Relaxed surfaces of Co2AlGe2 (P-3m1)

Miller indices refer to the conventional cell with roughly a = 4.1 Å, c = 4.8 Å. A slab's termination, or an adsorbate's site, needn't be the most stable one. Unless it was free, the lattice is the bulk crystal's, which may come from another functional.

A (0001) slab (3 Al, 6 Co and 6 Ge atoms), relaxed in r2SCAN:
15
Lattice="4.0231 0 0 -2.0116 3.4841 0 0 0 26.7028" pbc="T T F"
Ge 0 2.323 7.03
Co 2.012 1.161 7.854
Al 0 0 8.517
Co 0 2.323 9.399
Ge 2.012 1.161 10.224
Ge 0 2.323 11.734
Co 2.012 1.161 12.612
Al 0 0 13.351
Co 0 2.323 14.091
Ge 2.012 1.161 14.969
Ge 0 2.323 16.479
Co 2.012 1.161 17.304
Al 0 0 18.186
Co 0 2.323 18.849
Ge 2.012 1.161 19.673

A (11-20) slab (6 Al, 12 Co and 12 Ge atoms), relaxed in r2SCAN:
30
Lattice="4.7197 0 0 0 6.9683 0 0 0 24.0779" pbc="T T F"
Ge 1.646 2.344 6.937
Ge 3.074 4.624 6.937
Al 0 0 6.994
Co 4.021 2.331 7.077
Co 0.698 4.637 7.077
Ge 3.102 1.175 8.981
Al 0 3.484 9.025
Ge 1.617 5.793 8.981
Co 0.755 1.138 9.077
Co 3.965 5.831 9.077
Al 0 0 11.046
Ge 1.628 2.314 11.035
Co 3.979 2.331 11.031
Co 0.741 4.637 11.031
Ge 3.092 4.654 11.035
Co 0.741 1.153 13.047
Ge 3.092 1.17 13.043
Al 0 3.484 13.031
Ge 1.628 5.798 13.043
Co 3.979 5.816 13.047
Co 3.965 2.347 15.001
Co 0.755 4.622 15.001
Al 0 0 15.053
Ge 1.617 2.309 15.097
Ge 3.102 4.659 15.097
Co 0.698 1.153 17.001
Co 4.021 5.816 17.001
Ge 3.074 1.14 17.141
Al 0 3.484 17.084
Ge 1.646 5.829 17.141
